Relaxed structures from a DFT study of the aqueous equilibrium [Fe(OH)2(H2O)4]⁺ ⇌ [Fe(OH)3(H2O)3] + H⁺

They can include metastable forms and fragments. Learned potentials proposed many of the starting structures.

A dissolved species (1 Fe, 10 H and 6 O atoms, charge +1, sextet), relaxed in B3LYP-D4 in a continuum of water:
17
pbc="F F F"
Fe -0.095 0.249 -0.473
O -0.663 -0.166 -2.201
O 1.998 -0.092 -0.873
O -2.052 0.018 0.417
O -0.084 2.11 -0.608
O 0.598 0.386 1.603
O 0.019 -1.895 0.046
H 2.6 0.362 -0.259
H -2.779 0.244 -0.187
H 0.883 -2.194 0.374
H -0.752 -1.106 -2.421
H 0.177 2.641 0.16
H 0.325 -0.332 2.199
H -0.629 -2.187 0.708
H 0.378 1.211 2.066
H -2.193 0.559 1.211
H 2.269 0.19 -1.763

A dissolved species (1 Fe, 8 H and 5 O atoms, charge +1, sextet), relaxed in B3LYP-D4 in a continuum of water:
14
pbc="F F F"
Fe 0.015 -0.118 0.202
O -1.048 -1.121 -1.363
O 0.998 -1.607 0.641
O 1.157 1.369 1.232
O 0.718 0.987 -1.417
O -1.468 0.342 1.189
H 2.12 1.329 1.101
H 0.661 -2.217 1.317
H 0.303 0.837 -2.284
H -2.177 -0.313 1.29
H -1.91 -0.738 -1.598
H -1.215 -2.063 -1.187
H 0.824 1.949 -1.318
H 1.022 1.363 2.195

A dissolved species (1 Fe, 6 H and 4 O atoms, charge +1, sextet), relaxed in B3LYP-D4 in a continuum of water:
11
pbc="F F F"
Fe 0.204 0.513 -0.206
O 0.862 -1.355 -0.633
O -0.423 1.332 -1.701
O 1.535 1.464 0.585
O -1.329 0.212 1.083
H -1.102 0.887 -2.235
H 1.423 -1.82 0.013
H -2.172 -0.138 0.741
H 1.918 1.143 1.419
H 0.245 -2.012 -1.002
H -1.162 -0.225 1.937

A dissolved species (1 Fe, 10 H and 6 O atoms, charge +1, sextet), relaxed in B3LYP-D4 in a continuum of water:
17
pbc="F F F"
Fe -0.073 0.353 -0.431
O -0.743 -0.12 -2.105
O 1.993 -0.016 -0.929
O -1.986 0.207 0.568
O -0.028 2.207 -0.637
O 0.733 0.549 1.593
O 0.023 -1.757 0.246
H 2.12 -0.663 -1.644
H -2.722 0.572 0.048
H -0.846 -2.19 0.275
H -0.895 -1.062 -2.276
H 0.296 2.753 0.096
H 0.544 -0.195 2.189
H 0.579 -2.327 -0.31
H 0.484 1.352 2.079
H -2.021 0.663 1.426
H 2.541 -0.328 -0.19

A dissolved species (1 Fe, 8 H and 5 O atoms, charge +1, sextet), relaxed in B3LYP-D4 in a continuum of water:
14
pbc="F F F"
Fe 0.518 0.021 0.22
O 2.089 -0.214 -0.723
O 0.075 -2.026 0.111
O 1.083 0.501 1.904
O 0.042 1.752 -0.878
O -1.574 0.073 0.672
H -1.892 0.914 1.043
H 2.054 -0.438 -1.667
H -0.844 -2.341 0.155
H 0.411 0.615 2.594
H 0.593 1.924 -1.66
H 0.52 -2.541 -0.583
H -2.194 -0.149 -0.044
H -0.88 1.909 -1.144

A dissolved species with 12 outer waters (1 Fe, 34 H and 18 O atoms, charge +1, sextet), relaxed in B3LYP-D4 in a continuum of water:
53
pbc="F F F"
Fe 0.112 0.204 0.087
O -0.443 -0.241 -1.669
O 2.138 -0.265 -0.131
O -1.991 0.381 0.64
O 0.364 2.09 -0.257
O 0.563 0.558 2.114
O -0.059 -1.887 0.743
H 2.386 -0.781 -0.942
H -2.452 0.601 -0.212
H -1.007 -2.169 0.75
H -0.84 -1.131 -1.808
H 0.797 2.552 0.477
H 0.651 -0.195 2.737
H 0.389 -2.485 0.087
H 0.224 1.357 2.608
H -2.202 1.155 1.221
H 2.603 -0.697 0.638
O 1.001 -3.433 -1.198
H 1.446 -4.272 -1.005
H 1.65 -2.881 -1.699
O 1.036 -1.898 3.23
H 0.694 -2.458 3.943
H 0.557 -2.15 2.406
O -2.827 1.121 -1.859
H -1.957 0.692 -2.037
H -2.595 2.053 -1.66
O -2.739 -2.293 0.582
H -3.271 -2.733 1.261
H -2.79 -1.331 0.767
O 1.247 0.279 -3.684
H 0.545 0.087 -3.006
H 1.604 1.141 -3.366
O -1.616 -2.798 -2.023
H -0.757 -3.206 -1.786
H -2.112 -2.763 -1.182
O 1.925 2.671 -2.411
H 2.836 2.708 -2.082
H 1.374 2.463 -1.61
O -2.579 2.788 1.777
H -2.431 3.22 0.898
H -3.48 3.018 2.052
O -0.326 2.769 3.295
H -1.199 2.869 2.843
H -0.533 2.677 4.238
O -1.841 3.496 -0.738
H -1.632 4.378 -1.079
H -0.964 3.028 -0.607
O 3.409 -1.46 1.913
H 2.676 -1.665 2.537
H 3.982 -0.838 2.387
O 2.648 -1.622 -2.421
H 2.23 -0.942 -3.021
H 3.553 -1.761 -2.737

A dissolved species with 12 outer waters (1 Fe, 34 H and 18 O atoms, charge +1, sextet), relaxed in B3LYP-D4 in a continuum of water:
53
pbc="F F F"
Fe 0.247 0.311 -0.001
O -0.579 -0.45 -1.552
O 2.183 -0.428 -0.396
O -1.498 0.951 0.968
O 0.568 2.034 -0.785
O 1.244 0.912 1.808
O -0.115 -1.597 1.023
H 2.256 -1.053 -1.161
H -2.356 0.671 0.558
H -1.081 -1.844 0.948
H -0.832 -1.38 -1.446
H 0.795 2.716 -0.124
H 1.047 0.397 2.62
H 0.387 -2.337 0.593
H 1.114 1.872 1.992
H -1.591 0.793 1.948
H 2.568 -0.922 0.373
O 0.459 -1.008 3.607
H 0.883 -1.647 4.199
H 0.282 -1.469 2.752
O -1.819 0.501 3.596
H -1.714 1.308 4.122
H -1.025 -0.046 3.8
O 3.103 -2.085 1.559
H 2.579 -2.788 1.119
H 2.615 -1.887 2.374
O -3.763 0.1 -0.239
H -4.621 0.491 -0.017
H -3.537 0.4 -1.164
O 1.403 -3.522 -0.149
H 1.103 -4.437 -0.256
H 1.668 -3.207 -1.044
O 0.91 -0.363 -3.812
H 1.412 0.471 -3.655
H 0.28 -0.378 -3.047
O -1.473 3.249 -2.09
H -0.733 2.809 -1.591
H -1.922 3.803 -1.434
O -2.724 0.823 -2.602
H -2.423 1.754 -2.486
H -1.927 0.311 -2.306
O 0.921 3.599 1.676
H 1.63 4.194 1.966
H 0.101 4.007 1.997
O 2.155 1.985 -2.963
H 1.944 2.773 -3.486
H 1.585 2.054 -2.149
O -2.695 -2.257 0.736
H -3.135 -2.479 1.57
H -3.17 -1.463 0.395
O 2.285 -2.226 -2.446
H 1.837 -1.608 -3.087
H 3.165 -2.408 -2.81

A dissolved species with 12 outer waters (1 Fe, 34 H and 18 O atoms, charge +1, sextet), relaxed in B3LYP-D4 in a continuum of water:
53
pbc="F F F"
Fe -0.115 -0.076 -0.223
O -0.486 -0.703 -2.008
O 1.872 -0.64 -0.302
O -2.17 0.347 0.151
O 0.2 1.802 -0.602
O 0.076 0.246 1.862
O -0.403 -2.118 0.504
H 2.147 -1.07 -1.142
H -2.615 0.661 -0.689
H -1.374 -2.289 0.619
H -0.634 0.031 -2.63
H -0.467 2.356 -0.164
H 0.541 -0.438 2.389
H -0.109 -2.804 -0.16
H 0.29 1.144 2.223
H -2.244 1.107 0.793
H 2.628 -0.089 0.075
O 3.762 0.772 0.818
H 3.333 1.659 0.817
H 3.666 0.42 1.736
O 2.222 3.045 0.599
H 1.526 2.603 0.031
H 2.479 3.858 0.138
O 3.407 -0.477 3.247
H 3.142 0.101 3.978
H 2.634 -1.063 3.096
O 1.741 -2.037 -2.652
H 0.888 -1.523 -2.608
H 2.102 -1.898 -3.54
O -3.12 -2.303 0.392
H -3.059 -1.326 0.413
H -2.997 -2.517 -0.561
O -3.257 1.191 -2.145
H -2.466 1.595 -2.578
H -3.89 1.917 -2.035
O -2.209 -2.742 -2.208
H -2.691 -2.732 -3.048
H -1.625 -1.931 -2.212
O 0.421 2.802 2.617
H 1.14 3.072 1.993
H 0.711 3.059 3.505
O 0.184 -3.984 -1.366
H -0.672 -3.794 -1.807
H 0.84 -3.499 -1.911
O -2.247 2.473 1.814
H -2.584 3.264 1.367
H -1.334 2.703 2.095
O -0.822 1.999 -3.096
H -0.34 2.088 -2.233
H -0.559 2.752 -3.645
O 1.174 -2.122 2.777
H 0.744 -2.558 3.528
H 0.621 -2.335 1.988
